Relaxed structures: Te2As2Se

Sheets with different numbers of (0001) layers were taken from layered Te2As2Se, stacked as in the bulk. Indices refer to the conventional cell of the ordered crystal (R-3m). Each sheet stands free in vacuum, and its atoms and in-plane lattice relaxed.

Te2As2Se (R-3m), relaxed in HSE06+D3 (VASP):
{"group": "R-3m", "cell": {"a": 3.925, "c": 29.262}, "sites": [["As", "6c", 0, 0, 0.39], ["Se", "3a", 0, 0, 0], ["Te", "6c", 0, 0, 0.222]]}

Te2As2Se (R-3m), relaxed in rVV10 (our DFT code):
{"group": "R-3m", "cell": {"a": 4.055, "c": 29.323}, "sites": [["As", "6c", 0, 0, 0.3919], ["Se", "3a", 0, 0, 0], ["Te", "6c", 0, 0, 0.2189]]}

Te2As2Se (R-3m), relaxed in PBEsol+D3(BJ) (SIESTA):
{"group": "R-3m", "cell": {"a": 3.949, "c": 27.833}, "sites": [["As", "6c", 0, 0, 0.3927], ["Se", "3a", 0, 0, 0], ["Te", "6c", 0, 0, 0.2151]]}

A sheet of Te2As2Se (R-3m), 1 layer, relaxed in HSE06+D3 (VASP):
5
Lattice="3.9156 0 0 -1.9578 3.391 0 0 0 19.7127" pbc="T T F"
Te 0 2.261 6.582
As 1.958 1.13 8.186
Se 0 0 9.856
As 0 2.261 11.527
Te 1.958 1.13 13.13

A sheet of Te2As2Se (R-3m), 1 layer, relaxed in rVV10 (our DFT code):
5
Lattice="4.0223 0 0 -2.0111 3.4834 0 0 0 19.7127" pbc="T T F"
Te 0 2.322 6.478
As 2.011 1.161 8.125
Se 0 0 9.856
As 0 2.322 11.588
Te 2.011 1.161 13.235

A sheet of Te2As2Se (R-3m), 1 layer, relaxed in r2SCAN+D3(BJ) (our DFT code):
5
Lattice="3.9366 0 0 -1.9683 3.4092 0 0 0 19.7127" pbc="T T F"
Te 0 2.273 6.562
As 1.968 1.136 8.179
Se 0 0 9.856
As 0 2.273 11.534
Te 1.968 1.136 13.151

A sheet of Te2As2Se (R-3m), 1 layer, relaxed in PBEsol+D3(BJ) (SIESTA):
5
Lattice="3.9167 0 0 -1.9584 3.392 0 0 0 19.7127" pbc="T T F"
Te 0 2.261 6.532
As 1.958 1.131 8.182
Se 0 0 9.856
As 0 2.261 11.531
Te 1.958 1.131 13.18

A sheet of Te2As2Se (R-3m), 2 layers, relaxed in HSE06+D3 (VASP):
10
Lattice="3.919 0 0 -1.9595 3.394 0 0 0 29.4869" pbc="T T F"
Te 0 2.263 6.571
As 1.96 1.131 8.172
Se 0 0 9.838
As 0 2.263 11.502
Te 1.96 1.131 13.106
Te 0 0 16.38
As 0 2.263 17.985
Se 1.96 1.131 19.649
As 0 0 21.315
Te 0 2.263 22.916

A sheet of Te2As2Se (R-3m), 2 layers, relaxed in rVV10 (our DFT code):
10
Lattice="4.0377 0 0 -2.0188 3.4967 0 0 0 29.4869" pbc="T T F"
Te 0 2.331 6.472
As 2.019 1.166 8.109
Se 0 0 9.839
As 0 2.331 11.559
Te 2.019 1.166 13.21
Te 0 0 16.277
As 0 2.331 17.928
Se 2.019 1.166 19.648
As 0 0 21.378
Te 0 2.331 23.014

A sheet of Te2As2Se (R-3m), 2 layers, relaxed in r2SCAN+D3(BJ) (our DFT code):
10
Lattice="3.9414 0 0 -1.9707 3.4134 0 0 0 29.4869" pbc="T T F"
Te 0 2.276 6.546
As 1.971 1.138 8.159
Se 0 0 9.834
As 0 2.276 11.503
Te 1.971 1.138 13.123
Te 0 0 16.364
As 0 2.276 17.984
Se 1.971 1.138 19.653
As 0 0 21.328
Te 0 2.276 22.941

A sheet of Te2As2Se (R-3m), 2 layers, relaxed in PBEsol+D3(BJ) (SIESTA):
10
Lattice="3.9312 0 0 -1.9656 3.4045 0 0 0 29.4869" pbc="T T F"
Te 0 2.27 6.77
As 1.966 1.135 8.41
Se 0 0 10.081
As 0 2.27 11.738
Te 1.966 1.135 13.39
Te 0 0 16.097
As 0 2.27 17.749
Se 1.966 1.135 19.406
As 0 0 21.077
Te 0 2.27 22.717

A sheet of Te2As2Se (R-3m), 3 layers, relaxed in HSE06+D3 (VASP):
15
Lattice="3.9213 0 0 -1.9607 3.396 0 0 0 39.261" pbc="T T F"
Te 0 2.264 6.554
As 1.961 1.132 8.154
Se 0 0 9.82
As 0 2.264 11.484
Te 1.961 1.132 13.088
Te 0 0 16.367
As 0 2.264 17.969
Se 1.961 1.132 19.631
As 0 0 21.292
Te 0 2.264 22.894
Te 1.961 1.132 26.173
As 0 0 27.777
Se 0 2.264 29.441
As 1.961 1.132 31.107
Te 0 0 32.707

A sheet of Te2As2Se (R-3m), 3 layers, relaxed in rVV10 (our DFT code):
15
Lattice="4.0428 0 0 -2.0214 3.5012 0 0 0 39.261" pbc="T T F"
Te 0 2.334 6.464
As 2.021 1.167 8.098
Se 0 0 9.826
As 0 2.334 11.543
Te 2.021 1.167 13.193
Te 0 0 16.265
As 0 2.334 17.91
Se 2.021 1.167 19.631
As 0 0 21.351
Te 0 2.334 22.996
Te 2.021 1.167 26.068
As 0 0 27.718
Se 0 2.334 29.435
As 2.021 1.167 31.163
Te 0 0 32.797

A sheet of Te2As2Se (R-3m), 3 layers, relaxed in r2SCAN+D3(BJ) (our DFT code):
15
Lattice="3.9429 0 0 -1.9714 3.4146 0 0 0 39.261" pbc="T T F"
Te 0 2.276 6.52
As 1.971 1.138 8.133
Se 0 0 9.807
As 0 2.276 11.475
Te 1.971 1.138 13.096
Te 0 0 16.345
As 0 2.276 17.962
Se 1.971 1.138 19.631
As 0 0 21.299
Te 0 2.276 22.916
Te 1.971 1.138 26.165
As 0 0 27.786
Se 0 2.276 29.454
As 1.971 1.138 31.128
Te 0 0 32.741

A sheet of Te2As2Se (R-3m), 3 layers, relaxed in PBEsol+D3(BJ) (SIESTA):
15
Lattice="3.9372 0 0 -1.9686 3.4097 0 0 0 39.261" pbc="T T F"
Te 0 2.273 7.024
As 1.969 1.137 8.66
Se 0 0 10.329
As 0 2.273 11.981
Te 1.969 1.137 13.63
Te 0 0 16.329
As 0 2.273 17.973
Se 1.969 1.137 19.631
As 0 0 21.288
Te 0 2.273 22.932
Te 1.969 1.137 25.631
As 0 0 27.28
Se 0 2.273 28.932
As 1.969 1.137 30.601
Te 0 0 32.237
